Crystal record: W3VTe8 (P-6m2)

W3VTe8 was modelled from W3VSe8 (P-6m2; itself a constructed crystal) by replacing Se by Te.

Method
The geometry is from rev-vdW-DF2 (VASP, 500 eV cutoff) under symmetry constraints. Single-point runs followed with r2SCAN+rVV10 (VASP).

Computing times, on virtual CPUs of a shared Intel Xeon server
Method | k-points | One run
rev-vdW-DF2 (VASP) | 8×8×1 | not given
r2SCAN+rVV10 (VASP) | 8×8×1 | not given
HSE06 (VASP) | 8×8×1 | not given
PBEsol+DMFT (w2dynamics) | 12×12×1 | 8.2 min on 8 CPUs
One run is the wall time to compute the 12-atom cell from scratch, at fixed geometry with those k-points, plus any analysis of its bands, orbitals and charges, which differs between methods. HSE06 (VASP) takes its exact exchange from every second k-point along each axis. DMFT's k-points and times are for primitive cells, which can have fewer atoms, and one run covers its bands and all the iterations of its loop.

Spin-orbit coupling is left out of the properties listed below, though the crystal holds Te and W. The spins were started parallel, and another order may lie lower.

Structure
{"space_group": "P-6m2 (No. 187)", "abc_angstrom": [3.553, 3.553, 28.292], "angles": [90, 90, 120], "sites": [["V", "1e", 0.6667, 0.3333, 0], ["Te", "2i", 0.6667, 0.3333, 0.4359], ["Te", "2g", 0, 0, 0.0618], ["Te", "2h", 0.3333, 0.6667, 0.1799], ["Te", "2h", 0.3333, 0.6667, 0.3082], ["W", "1b", 0, 0, 0.5], ["W", "2g", 0, 0, 0.2441]]}

V has 6 Te at 2.70 Å.

Properties
Band gap (eV): rev-vdW-DF2 gives 0.00, r2SCAN+rVV10 gives 0.14
Formation energy (eV/atom): rev-vdW-DF2 gives −0.104
Spin moment per atom (μB): rev-vdW-DF2 gives 0.07, r2SCAN+rVV10 gives 0.08
Volume per atom (Å³): rev-vdW-DF2 gives 25.77

It has no band gap in rev-vdW-DF2. Dynamical mean-field theory (PBEsol+DMFT in w2dynamics; U = 4.9 eV and J = 0.64 eV on V d; a static U of 2 eV on Te p) describes the paramagnet at 600 K. Such results depend on U and J, and some true Mott insulators stay metals. The paramagnet is a metal whose quasiparticles are damped, so its mass enhancement is rough. It has a mass enhancement of 1.6 and unscreened d moments of up to 0.8 μB.